Relaxed crystal structures

NaLi3O2 (P-4m2), relaxed in r2SCAN:
{"group": "P-4m2", "cell": {"a": 3.448, "c": 4.882}, "sites": [["Na", "1a", 0, 0, 0], ["Li", "1b", 0.5, 0.5, 0], ["Li", "1c", 0.5, 0.5, 0.5], ["Li", "1d", 0, 0, 0.5], ["O", "2g", 0, 0.5, 0.2755]]}

Li3CuO2 (R32), relaxed in r2SCAN:
{"group": "R32", "cell": {"a": 5.66, "c": 6.446}, "sites": [["Cu", "3a", 0, 0, 0], ["O", "6c", 0, 0, 0.2807], ["Li", "9e", 0.2374, 0, 0.5]]}

Li5O2F (Imm2), relaxed in r2SCAN:
{"group": "Imm2", "cell": {"a": 3.134, "b": 9.77, "c": 4.646}, "sites": [["F", "2a", 0, 0, 0], ["O", "4d", 0, 0.3258, -0.0628], ["Li", "2b", 0, 0.5, 0.7639], ["Li", "4d", 0, 0.1831, 0.2051], ["Li", "4d", 0, 0.1463, 0.6902]]}

Li5O2Cl (Imm2), relaxed in r2SCAN:
{"group": "Imm2", "cell": {"a": 3.236, "b": 10.851, "c": 4.857}, "sites": [["Cl", "2a", 0, 0, 0], ["O", "4d", 0, 0.3184, -0.0294], ["Li", "2b", 0, 0.5, 0.899], ["Li", "4d", 0, 0.1856, 0.2403], ["Li", "4d", 0, 0.1723, 0.7065]]}

Li5HO2 (Imm2), relaxed in r2SCAN:
{"group": "Imm2", "cell": {"a": 3.139, "b": 9.891, "c": 4.693}, "sites": [["H", "2a", 0, 0, 0], ["O", "4d", 0, 0.3241, -0.0706], ["Li", "2b", 0, 0.5, 0.772], ["Li", "4d", 0, 0.1832, 0.1978], ["Li", "4d", 0, 0.1503, 0.6793]]}
